Relaxed crystal structures

CsSmGeSe4 (P212121), relaxed in r2SCAN+rVV10:
{"group": "P2_12_12_1", "cell": {"a": 6.713, "b": 7.075, "c": 18.255}, "sites": [["Cs", "4a", -0.0012, 0.0085, 0.0304], ["Sm", "4a", 0.2066, 0.5165, 0.7265], ["Ge", "4a", 0.2113, 0.0186, 0.336], ["Se", "4a", 0.0541, 0.7385, 0.8568], ["Se", "4a", 0.0636, 0.5154, 0.0867], ["Se", "4a", 0.0953, 0.2574, 0.8498], ["Se", "4a", 0.1037, 0.0812, 0.2161]]}

CsSmSe4 (P4/nbm), relaxed in r2SCAN+rVV10:
{"group": "P4/nbm", "origin": 2, "cell": {"a": 6.332, "c": 8.951}, "sites": [["Cs", "2a", 0.25, 0.25, 0], ["Sm", "2b", 0.25, 0.25, 0.5], ["Se", "8m", 0.1161, 0.8839, 0.3056]]}

CsSm2CuSe4 (Cmcm), relaxed in r2SCAN+rVV10:
{"group": "Cmcm", "cell": {"a": 4.189, "b": 14.672, "c": 14.51}, "sites": [["Cs", "4c", 0, 0.1064, 0.25], ["Sm", "8f", 0, 0.3656, 0.0615], ["Cu", "4c", 0, 0.8341, 0.25], ["Se", "4a", 0, 0, 0], ["Se", "4c", 0, 0.4219, 0.25], ["Se", "8f", 0, 0.2599, 0.6099]]}

Cs2SmF5 (Pnma), relaxed in r2SCAN+rVV10:
{"group": "Pnma", "cell": {"a": 11.841, "b": 7.67, "c": 7.144}, "sites": [["Cs", "8d", 0.1699, 0.0015, 0.0402], ["Sm", "4c", 0.0028, 0.25, 0.5555], ["F", "4c", 0.0172, 0.25, 0.8674], ["F", "4c", 0.1597, 0.25, 0.3787], ["F", "4c", 0.3203, 0.25, 0.8574], ["F", "8d", 0.067, 0.5332, 0.6411]]}

CsSm2CuS4 (Cmcm), relaxed in r2SCAN+rVV10:
{"group": "Cmcm", "cell": {"a": 4.043, "b": 14.181, "c": 13.928}, "sites": [["Cs", "4c", 0, 0.104, 0.25], ["Sm", "8f", 0, 0.3656, 0.0603], ["Cu", "4c", 0, 0.8316, 0.25], ["S", "4a", 0, 0, 0], ["S", "4c", 0, 0.417, 0.25], ["S", "8f", 0, 0.2577, 0.6093]]}

Cs2SmF5 (Pnma), relaxed in r2SCAN+rVV10:
{"group": "Pnma", "cell": {"a": 8.153, "b": 6.436, "c": 12.912}, "sites": [["Cs", "4c", 0.9886, 0.25, 0.7732], ["Cs", "4c", 0.6571, 0.25, 0.0846], ["Sm", "4c", 0.1714, 0.25, 0.0696], ["F", "4a", 0, 0, 0], ["F", "8d", 0.3281, -0.0075, 0.1185], ["F", "4c", 0.2845, 0.25, 0.9122], ["F", "4c", 0.0005, 0.25, 0.2021]]}
